Relaxed structures: Fm-3m NaBr(110) on I4/mmm Na2HgO2(001)

4 cells of NaBr(110) on 9 of Na2HgO2(001), with [1-11] along [010]; the film is strained by +4.5% and −1.5% in the plane and −0.7% along its normal. The learned potential PET-MAD placed the film on the substrate, for up to three pairs of terminations. DFT then relaxed up to 6 Å on each side of the interface, with the rest of the substrate held and the rest of the film rigid, and the same atoms of each slab alone.

The interface (36 Br, 27 Hg, 90 Na and 54 O atoms), relaxed in r2SCAN+rVV10:
207
Lattice="-10.047 0 0 -3.349 -10.047 0 0 0 50.4" pbc="T T F"
Na -11.714 -8.373 6.724
Na -8.365 -8.373 6.724
Na -5.016 -8.373 6.724
Na -11.714 -5.024 6.724
Na -8.365 -5.024 6.724
Na -5.016 -5.024 6.724
Na -8.365 -1.675 6.724
Na -5.016 -1.675 6.724
Na -1.667 -1.675 6.724
O -10.037 -6.699 7.044
O -6.688 -6.699 7.044
O -3.339 -6.699 7.044
O -10.037 -3.35 7.044
O -6.688 -3.35 7.044
O -3.339 -3.35 7.044
O -10.037 -0.001 7.044
O -6.688 -0.001 7.044
O -3.339 -0.001 7.044
Hg -13.39 -10.044 9.036
Hg -10.041 -10.044 9.036
Hg -6.691 -10.044 9.036
Hg -10.041 -6.696 9.036
Hg -6.691 -6.696 9.036
Hg -3.342 -6.696 9.036
Hg -10.041 -3.347 9.036
Hg -6.691 -3.347 9.036
Hg -3.342 -3.347 9.036
O -10.05 -6.699 11.018
O -6.701 -6.699 11.018
O -3.351 -6.699 11.018
O -10.05 -3.35 11.018
O -6.701 -3.35 11.018
O -3.351 -3.35 11.018
O -6.701 -0.001 11.018
O -3.352 -0.001 11.018
O -0.003 -0.001 11.018
Na -11.722 -8.373 11.38
Na -8.373 -8.373 11.38
Na -5.024 -8.373 11.38
Na -8.373 -5.024 11.38
Na -5.024 -5.024 11.38
Na -1.674 -5.024 11.38
Na -8.373 -1.675 11.38
Na -5.024 -1.675 11.38
Na -1.675 -1.675 11.38
Na -10.047 -6.698 13.305
Na -6.698 -6.698 13.305
Na -3.349 -6.698 13.305
Na -10.047 -3.349 13.305
Na -6.698 -3.349 13.305
Na -3.349 -3.349 13.305
Na -6.698 0 13.305
Na -3.349 0 13.305
Na 0 0 13.305
O -11.722 -8.373 13.676
O -8.373 -8.373 13.676
O -5.024 -8.373 13.676
O -8.373 -5.024 13.676
O -5.024 -5.024 13.676
O -1.675 -5.024 13.676
O -8.373 -1.675 13.676
O -5.024 -1.675 13.676
O -1.675 -1.675 13.676
Hg -11.722 -8.373 15.671
Hg -8.373 -8.373 15.671
Hg -5.024 -8.373 15.671
Hg -8.373 -5.024 15.671
Hg -5.024 -5.024 15.671
Hg -1.674 -5.024 15.671
Hg -8.373 -1.675 15.671
Hg -5.024 -1.675 15.671
Hg -1.675 -1.675 15.671
O -11.722 -8.373 17.666
O -8.373 -8.373 17.666
O -5.024 -8.373 17.666
O -8.373 -5.024 17.666
O -5.024 -5.024 17.666
O -1.674 -5.024 17.666
O -8.373 -1.675 17.666
O -5.024 -1.675 17.666
O -1.675 -1.675 17.666
Na -10.047 -6.698 18.036
Na -6.698 -6.698 18.036
Na -3.349 -6.698 18.036
Na -10.047 -3.349 18.036
Na -6.698 -3.349 18.036
Na -3.349 -3.349 18.036
Na -6.698 0 18.036
Na -3.349 0 18.036
Na 0 0 18.036
Na -11.72 -8.365 19.987
Na -8.374 -8.371 20.014
Na -5.025 -8.376 19.986
Na -8.377 -5.024 20.008
Na -5.025 -5.023 19.978
Na -1.676 -5.028 19.98
Na -8.373 -1.672 19.975
Na -5.022 -1.67 20.008
Na -1.675 -1.668 19.977
O -10.043 -10.044 20.227
O -6.703 -6.697 20.226
O -10.048 -3.349 20.248
O -3.349 -3.344 20.242
O -13.393 -10.046 20.319
O -3.352 -6.695 20.341
O -6.699 -10.045 20.615
O -10.047 -6.697 20.611
O -6.699 -3.347 20.611
Hg -10.03 -10.044 22.193
Hg -6.723 -6.701 22.191
Hg -10.016 -3.365 22.217
Hg -3.391 -3.332 22.21
Hg -3.395 -10.022 22.297
Hg -3.314 -6.728 22.321
Hg -10.091 -6.654 22.602
Hg -6.706 -3.345 22.6
Hg -3.322 -0.039 22.606
O -6.746 -6.697 24.153
O -9.983 -3.395 24.18
O -3.435 -3.308 24.172
O -6.666 -0.007 24.155
O -3.428 -10.011 24.271
O -3.296 -6.744 24.3
O -10.1 -6.633 24.618
Na -4.969 -5.085 24.65
Na -8.341 -5.042 24.628
O -6.71 -3.346 24.621
Na -5.066 -1.662 24.628
O -3.322 -0.058 24.623
Na -11.679 -8.487 24.671
Na -8.388 -8.369 24.699
Na -5.083 -8.275 24.652
Na -1.801 -4.903 24.679
Na -1.574 -1.791 24.681
Na -8.454 -1.611 24.655
Na -10.111 -6.091 26.97
Na -6.705 -3.333 26.96
Na -3.329 -0.518 26.966
Br -1.687 -3.326 27.179
Br -5.036 -5.948 27.298
Br -8.422 -0.607 27.27
Br -8.385 -8.317 27.433
Na -3.374 -8.289 27.45
Br -8.406 -4.547 29.008
Br -5.036 -2.039 28.992
Na -10.074 -2.064 29.144
Br -5.082 -9.61 29.217
Br -11.704 -7.021 29.231
Na -3.363 -4.518 29.163
Na -10.059 -9.609 29.281
Na -6.736 -7.027 29.297
Na -10.04 -5.763 31.249
Na -6.722 -3.291 31.175
Na -3.403 -0.814 31.243
Br -8.398 -8.317 31.332
Na -3.372 -8.318 31.291
Br -5.042 -5.778 31.291
Br -1.698 -3.287 31.27
Br -8.4 -0.806 31.284
Na -10.071 -9.57 33.336
Br -5.047 -9.57 33.336
Br -11.745 -7.058 33.336
Na -6.722 -7.058 33.336
Br -8.396 -4.546 33.336
Na -3.373 -4.546 33.336
Na -10.071 -2.035 33.336
Br -5.047 -2.035 33.336
Br -8.396 -8.314 35.404
Na -3.373 -8.314 35.404
Na -10.071 -5.802 35.404
Br -5.047 -5.802 35.404
Na -6.722 -3.291 35.404
Br -1.698 -3.291 35.404
Br -8.396 -0.779 35.404
Na -3.373 -0.779 35.404
Na -10.071 -9.57 37.473
Br -5.047 -9.57 37.473
Br -11.745 -7.058 37.473
Na -6.722 -7.058 37.473
Br -8.396 -4.546 37.473
Na -3.373 -4.546 37.473
Na -10.071 -2.035 37.473
Br -5.047 -2.035 37.473
Na -3.374 -8.315 39.512
Na -10.072 -5.803 39.512
Na -6.724 -3.291 39.512
Na -3.375 -0.779 39.512
Br -8.394 -8.316 39.554
Br -5.045 -5.804 39.554
Br -1.696 -3.292 39.554
Br -8.394 -0.78 39.554
Br -5.043 -9.574 41.586
Br -11.741 -7.062 41.586
Br -8.392 -4.551 41.586
Br -5.043 -2.039 41.586
Na -10.06 -9.57 41.703
Na -6.711 -7.059 41.703
Na -3.362 -4.547 41.703
Na -10.06 -2.035 41.703
Na -3.371 -8.32 43.495
Na -10.069 -5.809 43.495
Na -6.72 -3.297 43.495
Na -3.371 -0.785 43.495
Br -8.385 -8.317 43.708
Br -5.036 -5.805 43.708
Br -1.687 -3.293 43.708
Br -8.385 -0.781 43.708

The strained slab of Fm-3m NaBr(110) alone (36 Br and 36 Na atoms), relaxed in r2SCAN+rVV10:
72
Lattice="-10.047 0 0 -3.349 -10.047 0 0 0 30.24" pbc="T T F"
Br -8.393 -8.314 6.817
Br -5.044 -5.802 6.817
Br -1.695 -3.291 6.817
Br -8.393 -0.779 6.817
Na -3.376 -8.316 7.027
Na -10.074 -5.804 7.027
Na -6.725 -3.293 7.027
Na -3.376 -0.781 7.027
Na -10.07 -9.569 8.821
Na -6.721 -7.057 8.821
Na -3.372 -4.545 8.821
Na -10.07 -2.034 8.821
Br -5.049 -9.57 8.938
Br -11.747 -7.058 8.938
Br -8.398 -4.547 8.938
Br -5.049 -2.035 8.938
Br -8.398 -8.312 10.972
Na -3.376 -8.313 11.009
Na -10.074 -5.801 11.009
Br -5.049 -5.8 10.972
Na -6.725 -3.289 11.009
Br -1.7 -3.288 10.972
Br -8.398 -0.776 10.972
Na -3.376 -0.778 11.009
Na -10.075 -9.567 13.051
Br -5.052 -9.567 13.051
Br -11.75 -7.055 13.051
Na -6.726 -7.055 13.051
Br -8.401 -4.543 13.051
Na -3.377 -4.543 13.051
Na -10.075 -2.031 13.051
Br -5.052 -2.031 13.051
Br -8.401 -8.311 15.119
Na -3.377 -8.311 15.119
Na -10.075 -5.799 15.119
Br -5.052 -5.799 15.119
Na -6.726 -3.287 15.119
Br -1.703 -3.287 15.119
Br -8.401 -0.775 15.119
Na -3.377 -0.775 15.119
Na -10.075 -9.567 17.188
Br -5.052 -9.567 17.188
Br -11.75 -7.055 17.188
Na -6.726 -7.055 17.188
Br -8.401 -4.543 17.188
Na -3.377 -4.543 17.188
Na -10.075 -2.031 17.188
Br -5.052 -2.031 17.188
Na -3.379 -8.311 19.227
Na -10.077 -5.8 19.227
Na -6.728 -3.288 19.227
Na -3.379 -0.776 19.227
Br -8.398 -8.312 19.269
Br -5.049 -5.801 19.269
Br -1.7 -3.289 19.269
Br -8.398 -0.777 19.269
Br -5.048 -9.571 21.301
Br -11.746 -7.059 21.301
Br -8.397 -4.547 21.301
Br -5.048 -2.036 21.301
Na -10.065 -9.567 21.418
Na -6.716 -7.055 21.418
Na -3.367 -4.543 21.418
Na -10.065 -2.032 21.418
Na -3.376 -8.317 23.21
Na -10.074 -5.805 23.21
Na -6.725 -3.293 23.21
Na -3.376 -0.782 23.21
Br -8.389 -8.313 23.423
Br -5.04 -5.801 23.423
Br -1.691 -3.29 23.423
Br -8.389 -0.778 23.423
